Relaxed point defects in Sb3AsS6 (Pmc21)

Each is one defect in a periodic cell, named by the atoms that it adds and removes. Nearby atoms may have rearranged, and its site needn't be the most stable one. Unless it was free, the lattice is the bulk crystal's, which may come from another functional.

Ni in place of one Sb atom (As6NiS36Sb17, charge -2, atomic moments summing to 0.9 μB), relaxed in r2SCAN+rVV10:
60
Lattice="0 -11.0605 0 -11.2973 0 0 0 0 -11.5285" pbc="T T T"
Sb -0.009 -10.138 -11.501
S -7.567 -4.191 -11.408
S -3.758 -4.199 -11.348
S -1.953 -8.902 -10.509
S -5.675 -9 -10.427
S -9.395 -8.873 -10.43
Sb -5.472 -2.558 -10.199
Sb -9.281 -2.432 -10.22
Sb -1.867 -2.347 -10.215
S -3.727 -0.706 -9.651
S -7.583 -0.695 -9.543
S 0.001 -0.633 -9.527
S -1.806 -6.179 -8.818
S -5.791 -6.197 -8.6
S -9.688 -6.358 -8.356
Sb -3.709 -7.914 -7.851
Sb -7.71 -8.004 -7.795
S -4.16 -3.397 -7.752
S -7.693 -3.513 -7.726
S -11.143 -3.539 -7.63
Ni -0.353 -7.092 -7.308
As -1.518 -5.019 -6.951
S -1.559 -9.13 -6.864
As -5.734 -4.704 -6.89
S -5.569 -9.735 -6.792
As -9.357 -4.749 -6.76
S -9.394 -9.774 -6.603
Sb -3.752 -1.059 -5.822
Sb -7.546 -0.75 -5.781
S -3.786 -6.788 -5.675
Sb -0.072 -0.858 -5.71
S -7.543 -6.978 -5.575
S -11.115 -6.829 -5.182
S -1.868 -2.34 -4.707
S -5.603 -2.247 -4.735
S -9.47 -2.117 -4.727
Sb -5.49 -8.743 -4.503
Sb -1.767 -8.425 -4.477
Sb -9.337 -8.584 -4.444
S -3.631 -10.434 -3.922
S -0.094 -10.355 -3.761
S -7.369 -10.484 -3.726
S -9.35 -4.967 -2.823
S -5.66 -4.99 -2.757
S -1.906 -5.01 -2.788
Sb -0.009 -3.195 -2.205
Sb -3.834 -3.156 -2.09
Sb -7.51 -3.118 -2.1
S -4.066 -7.745 -1.834
S -7.573 -7.632 -1.839
S -11.201 -7.546 -1.693
As -5.683 -6.467 -0.971
As -9.301 -6.296 -0.968
S -9.484 -1.507 -1.001
S -5.649 -1.473 -0.998
S -1.825 -1.483 -1
As -1.53 -6.111 -0.848
Sb -3.804 -10.019 -0.232
Sb -7.574 -10.18 -0.011
S -0.075 -4.442 -0.007

Ni in place of one Sb atom (As6NiS36Sb17, atomic moments summing to 0.9 μB), loosely relaxed in r2SCAN+rVV10:
60
Lattice="0 -11.0605 0 -11.2973 0 0 0 0 -11.5285" pbc="T T T"
Sb -0.015 -10.166 -11.453
S -0.091 -4.413 -11.48
S -7.579 -4.214 -11.389
S -3.8 -4.236 -11.407
S -5.693 -8.956 -10.423
S -9.398 -8.886 -10.427
S -1.932 -8.869 -10.425
Sb -5.621 -2.518 -10.251
Sb -9.339 -2.49 -10.2
Sb -1.897 -2.408 -10.245
S -7.575 -0.735 -9.602
S -3.776 -0.726 -9.597
S -0.034 -0.668 -9.509
S -5.634 -6.089 -8.639
S -9.699 -6.33 -8.357
S -1.501 -6.34 -8.369
Sb -3.602 -7.929 -7.932
Sb -7.64 -7.867 -7.85
S -7.922 -3.463 -7.743
S -3.493 -3.686 -7.62
S -0.039 -3.452 -7.582
Ni -11.265 -7.729 -7.426
S -5.54 -9.67 -6.806
S -9.669 -9.295 -6.813
S -1.628 -9.232 -6.79
As -5.247 -5.024 -6.726
As -1.71 -4.766 -6.657
As -9.477 -4.627 -6.727
Sb -7.563 -0.949 -5.942
S -3.858 -6.66 -5.771
Sb -3.746 -0.862 -5.813
Sb -0.037 -0.913 -5.739
S -7.475 -6.853 -5.61
S -11.256 -6.789 -5.288
S -5.671 -2.222 -4.944
S -1.877 -2.21 -4.672
S -9.434 -2.111 -4.671
Sb -5.612 -8.77 -4.499
Sb -9.319 -8.386 -4.477
Sb -1.657 -8.471 -4.357
S -7.526 -10.412 -3.963
S -3.727 -10.458 -3.84
S -11.294 -10.292 -3.794
S -9.395 -4.977 -2.819
S -5.69 -4.986 -2.804
S -1.964 -5.006 -2.814
Sb -3.821 -3.203 -2.116
Sb -0.049 -3.177 -2.103
Sb -7.58 -3.139 -2.089
S -7.57 -7.632 -1.827
S -3.911 -7.648 -1.768
S -0.025 -7.571 -1.732
As -5.665 -6.404 -0.994
As -9.405 -6.307 -0.979
S -9.51 -1.498 -1.005
S -5.675 -1.485 -0.962
S -1.874 -1.471 -1.004
As -1.777 -6.201 -0.902
Sb -7.569 -10.144 -0.053
Sb -3.785 -10.069 -0.075

Ni in place of one Sb atom (As6NiS36Sb17, charge +2, atomic moments summing to 0.7 μB), relaxed in r2SCAN+rVV10:
60
Lattice="0 -11.0605 0 -11.2973 0 0 0 0 -11.5285" pbc="T T T"
S -11.265 -4.411 -11.52
Ni -0.036 -8.904 -11.345
S -3.813 -4.171 -11.283
S -7.715 -4.083 -11.269
S -9.255 -8.849 -10.725
S -5.57 -9.092 -10.552
S -2.028 -8.733 -10.508
Sb -9.384 -2.381 -10.385
Sb -2.133 -2.595 -10.274
Sb -5.735 -2.348 -10.158
S -10.553 -10.061 -9.74
S -7.595 -0.632 -9.685
S -3.705 -0.71 -9.623
S -9.417 -6.188 -8.578
S -5.63 -6.184 -8.621
S -1.819 -6.16 -8.547
Sb -3.717 -7.952 -7.876
Sb -7.467 -7.984 -7.833
Sb -11.261 -7.909 -7.691
S -7.508 -3.552 -7.629
S -11.271 -3.544 -7.556
S -3.701 -3.548 -7.625
S -5.623 -9.688 -6.782
S -1.833 -9.649 -6.759
As -9.448 -4.803 -6.75
As -5.646 -4.809 -6.812
S -9.412 -9.622 -6.67
As -1.839 -4.795 -6.715
Sb -7.537 -1.022 -5.822
Sb -3.769 -0.989 -5.794
Sb -11.293 -0.979 -5.728
S -7.503 -6.891 -5.634
S -3.746 -6.9 -5.639
S -11.268 -6.779 -5.516
S -9.402 -2.284 -4.696
S -5.654 -2.267 -4.715
S -1.893 -2.262 -4.674
Sb -1.915 -8.672 -4.475
Sb -5.657 -8.622 -4.524
Sb -9.388 -8.683 -4.389
S -7.517 -10.457 -3.853
S -11.289 -10.434 -3.766
S -3.753 -10.439 -3.843
S -9.441 -5.044 -2.796
S -1.995 -5.033 -2.786
S -5.73 -4.997 -2.589
Sb -0.127 -3.145 -2.182
Sb -3.832 -3.24 -2.11
Sb -7.63 -3.14 -2.092
S -3.808 -7.67 -1.901
S -7.335 -7.798 -1.783
S -0.206 -7.629 -1.559
S -9.522 -1.418 -1.095
S -1.808 -1.556 -0.962
S -5.683 -1.473 -0.975
As -5.68 -6.616 -0.9
As -2.118 -6.391 -0.915
As -9.798 -6.027 -0.831
Sb -7.34 -10.238 -0.375
Sb -3.611 -10.151 -0.162
